Relaxed structures: Fm-3m Mg2Sn(110) on P42/mnm SnO2(100)

1 cell of Mg2Sn(110) on 2 of SnO2(100), with [1-10] along [010]; the film is strained by −0.2% and −4.9% in the plane and +1.7% along its normal. The learned potential PET-MAD placed the film on the substrate, for up to three pairs of terminations. DFT then relaxed up to 6 Å on each side of the interface, with the rest of the substrate held and the rest of the film rigid, and the same atoms of each slab alone.

The interface (20 Mg, 32 O and 26 Sn atoms), relaxed in r2SCAN+rVV10:
78
Lattice="0 4.7519 0 -6.4097 0 0 0 0 56" pbc="T T F"
O -3.206 1.725 6.817
O -0.001 1.725 6.817
Sn -4.808 2.321 7.852
Sn -1.603 2.321 7.852
O -3.205 3.425 8.711
O 0 3.425 8.711
O -4.809 0.973 9.369
O -1.604 0.973 9.369
Sn -3.206 0.005 10.254
Sn -0.001 0.005 10.254
O -4.809 3.822 11.161
O -1.604 3.822 11.161
O -3.205 1.451 11.713
O 0 1.451 11.713
Sn -4.807 2.376 12.625
Sn -1.602 2.376 12.625
O -3.205 3.3 13.549
O 0 3.3 13.549
O -4.807 0.923 14.078
O -1.602 0.923 14.078
Sn -3.205 0 15.001
Sn 0 0 15.001
O -4.807 3.828 15.925
O -1.602 3.828 15.925
O -3.205 1.452 16.454
O 0 1.452 16.454
Sn -4.807 2.376 17.377
Sn -1.602 2.376 17.377
O -3.205 3.3 18.301
O 0 3.3 18.301
O -4.807 0.923 18.83
O -1.602 0.923 18.83
Sn -3.205 0 19.753
Sn 0 0 19.753
O -4.796 3.819 20.667
O -1.613 3.82 20.667
O -3.205 1.437 21.24
O 0 1.414 21.247
Sn -4.787 2.385 22.126
Sn -1.622 2.385 22.127
O 0 3.342 22.92
O -3.205 3.365 23.098
O -4.817 1.032 23.679
O -1.591 1.032 23.679
Sn 0 4.698 24.352
Sn -3.204 0.023 24.66
O -4.966 3.837 25.438
O -1.442 3.836 25.437
Sn -3.202 1.225 27.324
Mg -4.765 3.541 27.333
Mg -1.639 3.541 27.333
Mg -4.82 1.103 29.675
Mg -1.584 1.103 29.675
Sn -6.407 3.482 29.701
Sn -3.201 1.127 32.099
Mg -4.814 3.503 32.099
Mg -1.591 3.503 32.099
Mg -4.796 1.127 34.521
Mg -1.609 1.127 34.521
Sn -6.406 3.502 34.521
Sn -3.201 1.127 36.944
Mg -4.814 3.503 36.944
Mg -1.591 3.503 36.944
Mg -4.796 1.127 39.366
Mg -1.609 1.127 39.366
Sn -6.406 3.502 39.366
Sn -3.201 1.127 41.788
Mg -4.814 3.503 41.788
Mg -1.591 3.503 41.789
Mg -4.796 1.127 44.211
Mg -1.609 1.127 44.211
Sn -6.406 3.502 44.211
Sn -3.203 1.127 46.618
Mg -4.856 3.503 46.686
Mg -1.548 3.502 46.684
Mg -4.891 1.126 48.913
Mg -1.52 1.124 48.916
Sn 0 3.501 49.195

The strained slab of Fm-3m Mg2Sn(110) alone (20 Mg and 10 Sn atoms), relaxed in r2SCAN+rVV10:
30
Lattice="0 4.7519 0 -6.4097 0 0 0 0 35.84" pbc="T T F"
Sn -3.201 1.111 6.851
Mg -4.704 3.487 7.136
Mg -1.698 3.487 7.138
Mg -4.749 1.112 9.392
Mg -1.65 1.112 9.391
Sn -6.404 3.488 9.418
Sn -3.198 1.111 11.864
Mg -4.811 3.488 11.864
Mg -1.588 3.487 11.864
Mg -4.793 1.111 14.286
Mg -1.606 1.112 14.286
Sn -6.403 3.487 14.286
Sn -3.198 1.111 16.709
Mg -4.811 3.488 16.709
Mg -1.588 3.487 16.709
Mg -4.793 1.111 19.131
Mg -1.606 1.112 19.131
Sn -6.403 3.487 19.131
Sn -3.198 1.111 21.553
Mg -4.811 3.488 21.553
Mg -1.588 3.487 21.554
Mg -4.793 1.111 23.976
Mg -1.606 1.112 23.976
Sn -6.403 3.487 23.976
Sn -3.2 1.112 26.383
Mg -1.545 3.487 26.449
Mg -4.852 3.488 26.451
Mg -4.888 1.111 28.678
Mg -1.516 1.109 28.681
Sn -6.407 3.485 28.96
